Relaxed point defects in Zn2OSe (I-42d)

Each is one defect in a periodic cell, named by the atoms that it adds and removes. Nearby atoms may have rearranged, and its site needn't be the most stable one. Unless it was free, the lattice is the bulk crystal's, which may come from another functional.

Zn in place of one O atom (O11Se12Zn25, charge +2), loosely relaxed in r2SCAN:
48
Lattice="2.5465 -7.6394 -5.0622 2.5465 7.6394 -5.0622 7.6394 -2.5465 5.0622" pbc="T T T"
O 5.08 -2.674 -7.451
Se 7.713 -0.078 -7.495
Zn 6.348 -1.707 -6.264
Zn 3.854 1.688 -6.277
Zn 3.794 -3.572 -6.19
O 2.543 -2.559 -5.054
Se 5.16 0.036 -5.095
Se 4.946 5.163 -5.056
Se 5.133 -5.18 -5.045
O 7.644 -2.58 -5.032
Se 10.239 -0.048 -5.026
Zn 3.567 -1.279 -3.918
Zn 6.761 -3.841 -3.759
Zn 8.514 -1.294 -3.795
Zn 6.776 1.28 -3.787
Zn 3.402 3.783 -3.752
Zn 11.536 -4.12 -3.409
Zn 3.78 -6.082 -3.337
O 2.644 0.006 -2.668
Se 10.085 2.487 -2.626
Se 5.113 2.572 -2.564
O 7.658 -5.128 -2.517
Se 5.099 -2.548 -2.54
Se 10.165 -2.499 -2.455
O 7.659 -0.001 -2.539
O 2.551 -4.963 -2.407
Zn 1.464 -1.141 -1.706
Zn 3.865 0.89 -1.356
Zn 6.384 -0.894 -1.299
Zn 6.339 4.223 -1.289
Zn 6.411 -5.982 -1.207
Zn 8.893 -4.22 -1.237
Zn 8.903 0.871 -1.245
Zn 3.829 -4.056 -1.134
O 5.106 0.022 -0.059
Zn 10.159 -10.124 0.033
O 5.088 -5.087 -0.015
Se 7.615 -2.55 -0.014
O 10.186 0.013 -0.003
Se 7.636 2.586 -0.034
Zn 4.109 -1.209 1.101
Zn 5.95 -3.785 1.217
Zn 9.305 -1.313 1.176
Zn 5.973 1.291 1.217
Zn 9.32 -6.364 1.276
O 4.952 -2.532 2.385
Se 7.705 0.03 2.443
Zn 6.085 -1.367 3.38

Zn in place of one O atom (O11Se12Zn25, charge +4), relaxed in r2SCAN:
48
Lattice="2.5465 -7.6394 -5.0622 2.5465 7.6394 -5.0622 7.6394 -2.5465 5.0622" pbc="T T T"
O 5.02 2.569 -7.59
Se 7.76 -0.144 -7.517
O 5.051 -2.661 -7.423
Zn 6.351 -1.719 -6.287
Zn 3.799 -3.611 -6.169
Zn 3.911 1.761 -6.003
Se 5.186 -5.212 -5.133
O 7.648 -2.573 -5.053
O 2.558 -2.547 -5.084
Se 5.22 0.027 -5.096
Se 10.171 -0.033 -5.098
Se 4.905 5.132 -5.039
Zn 3.611 -1.273 -3.945
Zn 6.781 -3.876 -3.841
Zn 8.403 -1.294 -3.79
Zn 6.79 1.302 -3.765
Zn 11.583 -1.263 -3.669
Zn 3.36 3.791 -3.69
Zn 11.429 -4.215 -3.352
Zn 4.028 -5.978 -3.295
O 2.68 -0.01 -2.7
O 7.659 -5.166 -2.567
Se 5.095 -2.62 -2.587
Se 10.053 2.522 -2.559
Se 5.116 2.568 -2.583
O 7.661 0.007 -2.527
Se 10.107 -2.483 -2.326
Zn 1.564 -1.186 -1.738
Zn 6.296 -5.885 -1.352
Zn 3.928 0.845 -1.405
Zn 6.384 -0.955 -1.338
Zn 6.316 4.225 -1.333
Zn 8.803 -4.375 -1.198
Zn 8.871 0.872 -1.203
Zn 3.825 -4.013 -1.096
Se 7.664 -2.579 -0.069
O 5.136 -0.031 -0.1
Se 7.61 2.614 -0.056
O 5.09 -5.094 -0.041
O 10.138 0.041 0.058
Zn 4.129 -1.254 1.031
Zn 5.982 -3.792 1.178
Zn 9.285 -1.335 1.211
Zn 5.998 1.246 1.16
Zn 9.271 -6.165 1.302
O 4.944 -2.571 2.333
Se 7.702 0.001 2.452
Zn 6.026 -1.354 3.269

Zn in place of one O atom (O11Se12Zn25, charge +1, atomic moments summing to 0.6 μB), loosely relaxed in r2SCAN:
48
Lattice="2.5465 -7.6394 -5.0622 2.5465 7.6394 -5.0622 7.6394 -2.5465 5.0622" pbc="T T T"
O 5.115 -2.663 -7.402
Se 7.789 -0.13 -7.438
O 5.108 2.638 -7.427
Zn 3.83 -3.599 -6.185
Zn 6.385 -1.709 -6.221
Zn 3.827 1.704 -6.245
Se 5.129 0.018 -5.077
O 2.554 2.628 -5.058
O 2.551 -2.592 -5.048
O 7.666 -2.593 -4.994
Zn 12.65 -2.465 -5.012
Se 5.057 -5.233 -4.94
Zn 3.513 -1.296 -3.876
Zn 8.566 -1.269 -3.796
Zn 6.741 1.283 -3.79
Zn 3.454 3.868 -3.772
Zn 6.741 -3.846 -3.75
Zn 3.623 -6.341 -3.269
Zn 11.67 -3.954 -3.321
Se 10.105 2.39 -2.75
O 2.594 0.022 -2.686
O 7.653 -5.129 -2.506
Se 5.101 -2.536 -2.536
O 7.664 0.023 -2.543
Se 5.106 2.59 -2.535
Se 10.102 -2.49 -2.362
Zn 1.183 -0.961 -1.767
Zn 6.385 -0.873 -1.307
Zn 3.779 0.911 -1.336
Zn 6.385 4.26 -1.288
Zn 6.453 -6.042 -1.185
Zn 8.871 -4.247 -1.191
Zn 8.901 0.943 -1.247
Zn 3.823 -4.052 -1.149
Se 2.354 -2.39 -0.104
O 5.097 0.055 -0.079
Se 7.804 -7.82 -0.044
O 5.079 -5.123 -0.048
Se 7.597 -2.53 0.013
Se 7.717 2.684 0.004
Zn 4.098 -1.221 1.069
Zn 9.362 -6.476 1.243
Zn 5.941 -3.836 1.186
Zn 9.313 -1.246 1.169
Zn 5.98 1.347 1.17
O 4.957 -2.555 2.311
Se 7.706 0.13 2.371
Zn 6.318 -1.563 3.257

Zn in place of one O atom (O11Se12Zn25, charge +3, atomic moments summing to 0.6 μB), loosely relaxed in r2SCAN:
48
Lattice="2.5465 -7.6394 -5.0622 2.5465 7.6394 -5.0622 7.6394 -2.5465 5.0622" pbc="T T T"
Se 7.742 -0.103 -7.494
O 5.077 2.628 -7.511
O 5.086 -2.684 -7.415
Zn 6.352 -1.7 -6.258
Zn 3.816 -3.598 -6.157
Zn 3.869 1.744 -6.192
Se 5.159 0.043 -5.098
Se 5.141 -5.208 -5.028
O 2.558 -2.563 -5.046
O 7.654 -2.567 -5.031
Se 10.186 -0.003 -5.049
Se 4.934 5.155 -5.042
Zn 11.626 -1.769 -4.21
Zn 3.584 -1.272 -3.9
Zn 6.758 -3.841 -3.797
Zn 8.417 -1.261 -3.784
Zn 6.759 1.309 -3.783
Zn 3.407 3.774 -3.718
Zn 3.766 -6.188 -3.41
Zn 11.557 -4.179 -3.398
O 2.652 0.009 -2.654
Se 10.09 2.531 -2.586
O 7.654 -5.128 -2.529
Se 5.107 -2.564 -2.541
O 7.65 0.035 -2.522
Se 5.117 2.563 -2.541
Se 10.115 -2.464 -2.392
Zn 1.517 -1.152 -1.677
Zn 6.28 -5.875 -1.338
Zn 6.38 -0.897 -1.305
Zn 3.873 0.886 -1.341
Zn 6.332 4.236 -1.311
Zn 8.858 -4.33 -1.193
Zn 3.789 -4.051 -1.164
Zn 8.889 0.902 -1.217
O 5.122 0.008 -0.054
O 5.073 -5.07 -0.031
Se 7.67 -2.552 -0.05
O 10.165 0.036 0.026
Se 7.627 2.621 -0.014
Zn 4.124 -1.231 1.083
Zn 5.979 -3.784 1.182
Zn 9.312 -1.314 1.203
Zn 5.978 1.287 1.207
Zn 9.317 -6.294 1.325
O 4.973 -2.548 2.367
Se 7.708 0.037 2.45
Zn 6.097 -1.36 3.314

Zn in place of one Se atom (O12Se11Zn25, charge +2), relaxed in r2SCAN:
48
Lattice="2.5465 -7.6394 -5.0622 2.5465 7.6394 -5.0622 7.6394 -2.5465 5.0622" pbc="T T T"
O 5.109 -2.595 -7.567
Se 7.505 -0.007 -7.508
Zn 3.7 1.856 -6.462
Zn 6.521 -1.898 -6.43
Zn 3.794 -3.505 -6.338
Se 5.077 -5.131 -5.067
O 7.674 -2.619 -5.056
Se 10.131 -0.054 -5.078
Zn 5.122 -0.011 -5.082
Zn 3.399 -6.38 -3.825
Zn 6.722 -3.883 -3.818
Zn 11.875 -3.848 -3.799
Zn 8.572 -1.345 -3.762
Zn 3.462 3.803 -3.826
Zn 3.175 -1.424 -3.699
Zn 6.99 1.432 -3.717
Se 5.095 -2.423 -2.678
O 2.498 -0.005 -2.582
O 7.646 -0.007 -2.568
Se 5.09 2.421 -2.617
O 2.551 -5.07 -2.539
O 7.613 -5.117 -2.543
Se 10.303 -2.574 -2.451
O 7.595 5.084 -2.543
Zn 6.371 -6.012 -1.278
Zn 8.866 -4.204 -1.295
Zn 3.845 -4.109 -1.331
Zn 1.22 -0.908 -1.277
Zn 6.318 -0.839 -1.277
Zn 3.769 0.851 -1.272
Zn 8.878 0.941 -1.259
Zn 6.413 4.091 -1.292
O 5.103 -5.04 -0.066
Se 7.611 -2.515 -0.084
O 10.14 -5.123 -0.041
Se 2.536 -2.53 -0.023
O 5.033 -0.012 0.01
O 10.173 0.003 -0.014
Se 7.633 2.524 0.04
O 10.161 5.073 -0.013
Zn 9.217 -6.418 1.202
Zn 6.004 -3.727 1.221
Zn 9.216 -1.264 1.232
Zn 4.135 -1.258 1.296
Zn 5.964 1.23 1.269
Se 7.608 -5.093 2.478
Se 7.607 -0.035 2.533
Zn 6.335 -1.685 3.79

Zn in place of one Se atom (O12Se11Zn25, charge +4), loosely relaxed in r2SCAN:
48
Lattice="2.5465 -7.6394 -5.0622 2.5465 7.6394 -5.0622 7.6394 -2.5465 5.0622" pbc="T T T"
O 5.053 0.001 -10.033
O 5.144 -2.765 -7.573
Se 6.674 0.229 -6.658
Zn 3.675 1.796 -6.519
Zn 6.503 -2.114 -6.389
Zn 3.773 -3.576 -6.299
Se 10.038 -0.045 -5.167
O 7.799 -2.748 -5.124
O 2.612 2.506 -5.063
Se 5.057 -5.238 -4.982
Zn 5.479 0.181 -4.531
Zn 6.724 -3.902 -3.893
Zn 11.924 -3.944 -3.758
Zn 8.672 -1.438 -3.752
Zn 3.547 3.72 -3.815
Zn 3.298 -6.335 -3.707
Zn 2.916 -1.446 -3.715
Zn 7.608 1.623 -3.565
Se 5.245 -1.882 -3.278
Se 5.189 2.056 -2.944
O 7.524 -5.125 -2.574
O 2.394 -0.003 -2.577
O 7.856 -0.003 -2.567
O 2.476 -4.903 -2.514
Se 10.375 -2.673 -2.424
Zn 6.373 -0.709 -1.404
Zn 6.285 -5.963 -1.307
Zn 8.826 -4.254 -1.346
Zn 3.74 0.828 -1.33
Zn 6.622 4.151 -1.259
Zn 8.951 -9.261 -1.216
Zn 1.179 -0.815 -1.214
Zn 8.966 0.894 -1.156
Zn 3.638 -4.218 -1.081
Se 7.611 -2.446 -0.238
O 10.059 -5.174 -0.077
O 5.187 -4.839 -0.065
O 5.073 0.024 -0.063
Se 7.635 2.485 0.026
Se 2.553 -2.388 0.081
Zn 4.468 -1.383 1.093
Zn 9.101 -6.419 1.156
Zn 6.188 -3.587 1.196
Zn 9.181 -1.257 1.196
Zn 5.945 1.253 1.268
Se 7.602 -5.057 2.515
O 5.133 -2.509 2.512
Se 7.589 -0.036 2.505

Zn in place of one Se atom (O12Se11Zn25, charge -2), loosely relaxed in r2SCAN:
48
Lattice="2.5465 -7.6394 -5.0622 2.5465 7.6394 -5.0622 7.6394 -2.5465 5.0622" pbc="T T T"
O 5.199 -2.601 -7.84
O 5.044 2.433 -7.511
Zn 6.462 -1.821 -6.386
Zn 4.192 -2.805 -5.944
Zn 3.799 1.242 -5.879
O 7.78 -2.703 -5.085
O 12.672 -2.534 -5.077
Se 10.128 -0.019 -5.057
Se 5.023 -5.051 -5.048
Zn 5.153 -0.56 -4.935
Zn 6.684 1.084 -4.144
Zn 3.022 -0.914 -4.001
Zn 3.521 3.747 -3.9
Zn 3.391 -6.387 -3.779
Zn 11.823 -3.886 -3.846
Zn 6.711 -3.804 -3.815
Zn 8.462 -1.299 -3.84
Se 5.041 -2.368 -2.675
Se 5.089 -7.685 -2.584
O 7.599 -5.082 -2.557
Se 10.202 -2.587 -2.564
Se 5.157 2.457 -2.632
O 7.657 -0.021 -2.539
Se 10.163 2.542 -2.533
O 2.386 0.119 -2.424
Zn 3.806 -4.18 -1.385
Zn 6.358 -6.027 -1.322
Zn 8.894 -4.229 -1.306
Zn 6.339 -0.854 -1.317
Zn 8.929 0.842 -1.314
Zn 3.778 0.978 -1.263
Zn 6.428 4.08 -1.34
Zn 1.208 -0.907 -1.231
O 5.108 -5.043 -0.125
Se 2.591 -2.546 -0.086
Se 7.603 -2.506 -0.019
O 5.068 0.029 -0.021
O 10.139 -0.021 -0.007
Se 7.639 2.473 -0.046
O 10.006 -5.109 0.078
Zn 5.98 -3.851 1.207
Zn 4.202 -1.283 1.215
Zn 9.258 -6.467 1.324
Zn 9.132 -1.122 1.335
Zn 5.999 1.254 1.277
O 5.106 -2.557 2.485
Se 7.631 0.145 2.651
Zn 6.358 -1.593 3.739

Zn in place of one Se atom (O12Se11Zn25, charge -4), loosely relaxed in r2SCAN:
48
Lattice="2.5465 -7.6394 -5.0622 2.5465 7.6394 -5.0622 7.6394 -2.5465 5.0622" pbc="T T T"
O 5.068 -2.585 -7.723
Se 7.543 -0.02 -7.574
Zn 3.837 -3.551 -6.469
Zn 3.734 1.77 -6.475
Zn 6.023 -1.606 -6.086
Zn 5.957 2.778 -5.962
O 7.587 -2.538 -5.072
O 12.668 -2.541 -5.066
Zn 5.082 0.435 -5.093
Se 5.13 5.025 -5.067
Se 5.125 -5.051 -5.032
Zn 3.998 -1.502 -4.449
Zn 2.655 0.636 -4.064
Zn 3.432 -6.34 -3.861
Zn 8.345 -1.14 -3.862
Zn 11.802 -3.787 -3.771
Zn 6.875 1.1 -3.776
Zn 3.473 3.777 -3.803
Zn 6.679 -3.711 -3.731
O 2.472 -5 -2.821
Se 10.1 -2.454 -2.646
O 7.601 -5.069 -2.546
Se 5.165 2.544 -2.505
Se 10.158 2.528 -2.48
Se 5.018 -2.575 -2.45
O 7.685 -0.01 -2.292
O 2.442 0.199 -2.16
Zn 6.297 -5.934 -1.306
Zn 8.884 -4.123 -1.324
Zn 6.304 4.271 -1.277
Zn 6.354 -1.005 -1.207
Zn 1.269 -0.924 -1.218
Zn 3.889 0.937 -1.178
Zn 8.866 0.919 -1.063
O 10.147 -5.168 -0.213
Se 7.572 -7.603 -0.065
O 10.164 0.031 0.035
Se 7.566 2.638 0.035
O 5.198 -5.038 0.063
Se 7.771 -2.537 0.087
O 5.12 -0.004 0.082
Zn 9.235 -6.244 1.134
Zn 6.046 -3.746 1.266
Zn 4.123 -1.253 1.285
Zn 6.026 1.266 1.359
Se 7.682 -0.068 2.413
O 5.088 -2.505 2.538
Zn 6.393 -1.554 3.763

Zn in place of one Se atom (O12Se11Zn25, charge +1, atomic moments summing to 0.6 μB), loosely relaxed in r2SCAN:
48
Lattice="2.5465 -7.6394 -5.0622 2.5465 7.6394 -5.0622 7.6394 -2.5465 5.0622" pbc="T T T"
O 5.103 -2.578 -7.566
Se 7.534 -0.004 -7.553
O 5.076 2.539 -7.565
Zn 6.477 -1.816 -6.407
Zn 3.707 1.75 -6.401
Zn 3.785 -3.491 -6.337
Se 5.075 -5.121 -5.07
O 7.645 -2.614 -5.079
Se 10.139 -0.032 -5.079
O 2.552 2.556 -5.056
Zn 5.108 -0.024 -4.895
Zn 3.227 -1.288 -3.877
Zn 6.937 1.271 -3.879
Zn 3.399 -6.368 -3.818
Zn 6.704 -3.855 -3.806
Zn 11.865 -3.838 -3.797
Zn 8.531 -1.313 -3.795
Zn 3.482 3.803 -3.8
Se 5.066 -2.418 -2.674
O 7.614 -5.111 -2.562
Se 5.116 2.417 -2.621
Se 10.243 -2.57 -2.507
O 2.493 -0.014 -2.546
O 7.681 -0.008 -2.52
O 7.603 5.083 -2.538
Zn 6.37 -6 -1.288
Zn 8.863 -4.208 -1.297
Zn 3.839 -4.122 -1.321
Zn 1.23 -0.914 -1.275
Zn 6.345 -0.855 -1.28
Zn 3.782 0.853 -1.273
Zn 6.389 4.101 -1.3
Zn 8.896 0.934 -1.245
O 5.131 -5.015 -0.077
Se 7.624 -2.526 -0.06
O 10.101 -5.161 -0.05
Se 2.54 -2.533 -0.014
O 5.049 -0.019 0.009
Se 7.627 2.536 0.037
O 10.162 5.082 -0.009
Zn 9.222 -6.412 1.242
Zn 5.999 -3.754 1.229
Zn 9.261 -1.277 1.241
Zn 4.145 -1.268 1.287
Zn 5.972 1.23 1.264
Se 7.609 -5.095 2.489
Se 7.623 -0.035 2.52
Zn 6.339 -1.671 3.79

Zn in place of one Se atom (O12Se11Zn25, charge +3, atomic moments summing to 0.6 μB), loosely relaxed in r2SCAN:
48
Lattice="2.5465 -7.6394 -5.0622 2.5465 7.6394 -5.0622 7.6394 -2.5465 5.0622" pbc="T T T"
O 5.06 -0.006 -10.039
O 5.124 -2.734 -7.553
O 5.004 2.669 -7.532
Se 6.883 0.162 -6.79
Zn 6.541 -2.141 -6.411
Zn 3.772 -3.577 -6.287
Zn 3.764 1.636 -6.317
O 7.807 -2.768 -5.126
Se 10.099 -0.016 -5.129
O 2.579 2.553 -5.047
Se 5.047 -5.217 -4.95
Zn 5.205 0.14 -4.833
Zn 6.727 -3.879 -3.866
Zn 11.909 -3.926 -3.753
Zn 8.643 -1.418 -3.821
Zn 2.963 -1.349 -3.762
Zn 3.53 3.746 -3.812
Zn 3.299 -6.373 -3.674
Zn 7.384 1.505 -3.692
Se 5.279 -1.822 -3.289
Se 5.202 2.264 -2.751
O 7.557 -5.111 -2.57
O 7.842 0.013 -2.593
O 2.427 0.052 -2.564
Se 10.313 -2.636 -2.488
Zn 6.384 -0.696 -1.386
Zn 6.524 3.985 -1.352
Zn 6.339 -5.975 -1.307
Zn 8.863 -4.234 -1.338
Zn 3.753 0.869 -1.289
Zn 8.909 -9.303 -1.202
Zn 1.197 -0.797 -1.233
Zn 9.01 0.912 -1.238
Zn 3.614 -4.248 -1.081
Se 7.592 -2.451 -0.219
O 10.082 -5.158 -0.053
O 5.169 -4.874 -0.068
O 5.079 0.028 -0.03
Se 7.689 2.464 0.027
Se 2.575 -2.382 0.07
Zn 4.455 -1.371 1.142
Zn 9.153 -6.411 1.228
Zn 6.157 -3.642 1.222
Zn 9.178 -1.217 1.202
Zn 5.994 1.272 1.267
Se 7.646 -5.02 2.515
O 5.113 -2.538 2.532
Se 7.574 -0.048 2.543

Zn in place of one Se atom (O12Se11Zn25, charge -1, atomic moments summing to 0.6 μB), loosely relaxed in r2SCAN:
48
Lattice="2.5465 -7.6394 -5.0622 2.5465 7.6394 -5.0622 7.6394 -2.5465 5.0622" pbc="T T T"
O 5.125 -2.582 -7.607
Se 7.605 -0.032 -7.61
O 5.037 2.478 -7.522
Zn 3.833 -3.388 -6.295
Zn 6.398 -1.73 -6.252
Zn 3.788 1.499 -6.101
Se 5.056 -5.115 -5.06
O 7.708 -2.682 -5.086
O 12.695 -2.555 -5.05
Se 10.143 -0.009 -5.081
Zn 5.152 -0.172 -4.927
Zn 3.168 -1.094 -4.027
Zn 6.887 1.15 -4.045
Zn 3.394 -6.379 -3.768
Zn 11.841 -3.85 -3.77
Zn 6.678 -3.805 -3.805
Zn 8.467 -1.291 -3.845
Zn 3.498 3.793 -3.776
Se 5.007 -2.405 -2.675
O 7.607 -5.09 -2.58
Se 10.191 -2.54 -2.56
Se 5.165 2.441 -2.623
O 2.453 0.027 -2.487
O 7.69 -0.006 -2.508
Zn 6.361 -6.008 -1.328
Zn 3.8 -4.155 -1.335
Zn 8.878 -4.194 -1.323
Zn 6.341 -0.868 -1.329
Zn 3.804 0.902 -1.305
Zn 8.923 0.895 -1.269
Zn 6.397 4.085 -1.322
Zn 1.239 -0.902 -1.236
O 5.148 -5.002 -0.112
Se 7.617 -2.513 -0.051
O 10.055 -5.167 -0.031
Se 2.552 -2.544 -0.015
O 5.072 0.002 -0.019
O 10.155 0.049 0.037
Se 7.659 2.525 0.008
Zn 6.006 -3.8 1.22
Zn 4.186 -1.27 1.249
Zn 5.983 1.271 1.23
Zn 9.245 -6.441 1.298
Zn 9.25 -1.238 1.267
Se 7.629 -5.083 2.513
O 5.09 -2.56 2.506
Se 7.608 0.014 2.543
Zn 6.338 -1.657 3.798

Zn in place of one Se atom (O12Se11Zn25, charge -3, atomic moments summing to 0.6 μB), relaxed in r2SCAN:
48
Lattice="2.5465 -7.6394 -5.0622 2.5465 7.6394 -5.0622 7.6394 -2.5465 5.0622" pbc="T T T"
O 5.083 -2.546 -7.628
Se 7.536 -0.015 -7.556
Zn 3.813 -3.579 -6.484
Zn 3.701 1.84 -6.417
Zn 6.074 -1.557 -6.023
Zn 5.982 2.83 -5.969
Zn 5.03 0.449 -5.059
Se 5.111 5.013 -5.065
Se 5.112 -5.048 -5.031
O 7.601 -2.539 -5.047
Zn 3.927 -1.481 -4.374
Zn 2.548 0.705 -4.111
Zn 3.426 -6.343 -3.856
Zn 11.855 -3.8 -3.781
Zn 8.457 -1.217 -3.828
Zn 6.901 1.197 -3.812
Zn 3.446 3.8 -3.752
Zn 6.67 -3.725 -3.72
O 2.47 -5.025 -2.764
O 7.619 -5.076 -2.56
Se 10.177 -2.484 -2.592
Se 5.136 2.504 -2.502
Se 10.16 2.532 -2.506
Se 4.981 -2.579 -2.438
O 7.671 -0.012 -2.406
O 2.479 0.132 -2.236
Zn 6.317 -5.95 -1.33
Zn 8.896 -4.147 -1.325
Zn 1.274 -0.932 -1.252
Zn 6.305 4.253 -1.277
Zn 6.351 -0.987 -1.24
Zn 3.848 0.902 -1.172
Zn 8.831 0.943 -1.132
O 10.165 -5.18 -0.196
Se 7.57 -7.612 -0.059
O 5.22 -5.034 0.043
O 10.113 0.101 0.041
Se 7.58 2.637 0.042
O 10.148 5.091 -0.017
Se 7.778 -2.516 0.061
O 5.113 -0.023 0.066
Zn 9.25 -6.268 1.153
Zn 6.061 -3.73 1.257
Zn 4.117 -1.265 1.283
Zn 6.026 1.246 1.338
Se 7.695 -0.109 2.369
O 5.082 -2.519 2.534
Zn 6.395 -1.575 3.76
